Relaxed structures from a DFT study of these cases:
- a 2-atom Mo cluster on Si0.5Ge0.5(100)-(2×1), with one H on each dimer atom
- a single Mo adatom on Si0.5Ge0.5(100)-(2×1), with one H on each dimer atom
- a 3-atom Mo cluster on Si0.5Ge0.5(100)-(2×1), with one H on each dimer atom

They can include metastable forms and reference structures, such as a clean host or a free molecule. Learned potentials proposed many of the starting structures, and made any amorphous part.

A slab (Ge28H24Mo3Si28), relaxed in rev-vdW-DF2 with the first 32 atoms held:
83
Lattice="11.0667 0 0 0 11.0667 0 0 0 29.1" pbc="T T F"
H 3.598 0.842 2.015
H 9.121 0.841 2.006
H 4.704 1.916 2.021
H 10.257 1.954 2.036
H 0.807 3.582 2.037
H 6.372 3.599 2.017
H 1.93 4.685 2.029
H 7.483 4.721 2.046
H 9.133 6.326 2.044
H 3.584 6.371 2
H 4.724 7.488 2.036
H 10.237 7.505 2.044
H 0.831 9.102 2.049
H 6.342 9.119 2.042
H 1.928 10.234 2.017
H 7.467 10.225 2.018
Ge 2.767 0 2.959
Ge 8.3 0 2.959
Si 0 2.767 2.959
Ge 5.533 2.767 2.959
Ge 2.767 5.533 2.959
Si 8.3 5.533 2.959
Si 0 8.3 2.959
Si 5.533 8.3 2.959
Si 1.383 1.383 4.343
Ge 6.917 1.383 4.343
Si 4.15 4.15 4.343
Ge 9.683 4.15 4.343
Si 1.383 6.917 4.343
Si 6.917 6.917 4.343
Ge 4.15 9.683 4.343
Ge 9.683 9.683 4.343
Si 5.521 0.019 5.726
Si 2.727 2.808 5.697
Si 0.051 5.523 5.715
Ge 5.561 5.497 5.744
Si 8.292 8.276 5.708
Ge 11.055 0.052 5.785
Ge 8.333 2.731 5.818
Ge 2.734 8.288 5.767
Ge 4.074 1.369 7.075
Si 1.358 4.137 7.145
Si 6.929 4.117 7.136
Ge 9.68 6.868 7.072
Si 1.344 9.682 7.103
Ge 6.985 9.766 7.114
Ge 4.191 6.924 7.224
Si 9.733 1.423 7.285
Si 8.303 5.463 8.437
Si 2.647 11.057 8.432
Ge 5.524 2.746 8.498
Ge 0.007 8.299 8.5
Si 5.625 8.41 8.507
Si 0.041 2.8 8.633
Ge 8.375 0.002 8.716
Ge 2.711 5.516 8.665
Si 7.038 6.901 9.742
Si 3.96 9.749 9.819
Si 1.378 1.293 9.894
Ge 9.664 4.237 9.977
Si 9.74 9.566 10.03
Ge 6.841 1.39 10.104
Ge 4.18 4.095 10.087
Ge 1.397 7.06 10.144
Mo 4.509 7.355 10.413
Si 6.079 5.152 11.148
Si 4.931 0.378 11.168
Si 0.428 10.623 11.179
Ge 3.194 2.136 11.25
Ge 7.769 3.332 11.3
Si 10.56 6.061 11.273
Ge 8.788 7.835 11.431
Ge 2.187 8.943 11.722
H 6.495 9.236 11.922
Mo 4.733 8.962 12.233
Mo 6.433 7.283 12.268
H 0.017 0.073 12.533
H 2.774 2.41 12.723
H 10.885 5.59 12.664
H 5.003 10.988 12.675
H 8.142 3.082 12.791
H 6.033 5.691 13
H 5.392 7.953 13.679
